Relaxed point defects in CaY4AgAlBi (P4/mbm)

Each is one defect in a periodic cell, named by the atoms that it adds and removes. Nearby atoms may have rearranged, and its site needn't be the most stable one. Unless it was free, the lattice is the bulk crystal's, which may come from another functional.

One Bi vacancy (Ag8Al8Bi7Ca8Y32), relaxed in r2SCAN:
63
Lattice="8.0734 8.0734 0 0 16.1467 0 16.1467 16.1467 13.63" pbc="T T T"
Ca 4.037 4.037 0
Ca 4.037 12.11 0
Ag 1.071 2.941 0.061
Ca 8.073 8.073 0.108
Ag 5.132 9.145 0.061
Ag 2.941 15.076 0.061
Ag 7.002 21.279 0.061
Y 5.225 6.816 1.981
Y 2.785 9.303 1.972
Y 6.816 10.922 1.981
Y 9.303 13.362 1.972
Y 5.288 14.917 1.972
Y 2.849 17.404 1.981
Y 6.844 18.932 1.972
Y 9.331 21.371 1.981
Bi 12.11 12.11 3.416
Bi 8.073 16.147 3.416
Bi 12.11 20.183 3.416
Y 9.406 10.833 4.769
Y 6.755 13.441 4.8
Y 10.779 14.829 4.8
Y 13.387 17.48 4.769
Y 9.391 18.852 4.8
Y 6.741 21.46 4.769
Y 10.833 22.887 4.769
Y 13.441 25.538 4.8
Ca 8.073 8.073 6.722
Ca 12.11 12.11 6.817
Al 9.065 13.093 6.815
Al 13.112 15.166 6.785
Al 11.127 17.138 6.815
Al 15.166 19.181 6.785
Ca 12.11 20.183 6.817
Al 9.054 21.186 6.785
Al 13.093 23.229 6.815
Ca 16.147 24.22 6.836
Al 11.108 25.201 6.785
Al 15.155 27.273 6.815
Y 10.81 14.838 8.83
Y 13.448 17.468 8.818
Y 17.468 18.845 8.818
Y 14.838 21.484 8.83
Y 10.772 22.899 8.818
Y 13.41 25.529 8.83
Y 17.456 26.957 8.83
Y 14.826 29.595 8.818
Bi 12.11 12.11 10.216
Bi 16.147 16.147 10.214
Bi 12.11 20.183 10.216
Bi 16.147 24.22 10.216
Y 14.919 18.925 11.672
Y 17.387 21.392 11.66
Y 21.441 22.992 11.672
Y 18.975 25.46 11.66
Y 14.907 27.048 11.66
Y 17.375 29.515 11.672
Y 21.392 31.054 11.66
Y 18.925 33.522 11.672
Ag 19.101 23.136 13.613
Ca 16.147 24.22 13.593
Ag 17.231 27.174 13.613
Ag 23.136 29.34 13.613
Ag 21.266 33.378 13.613
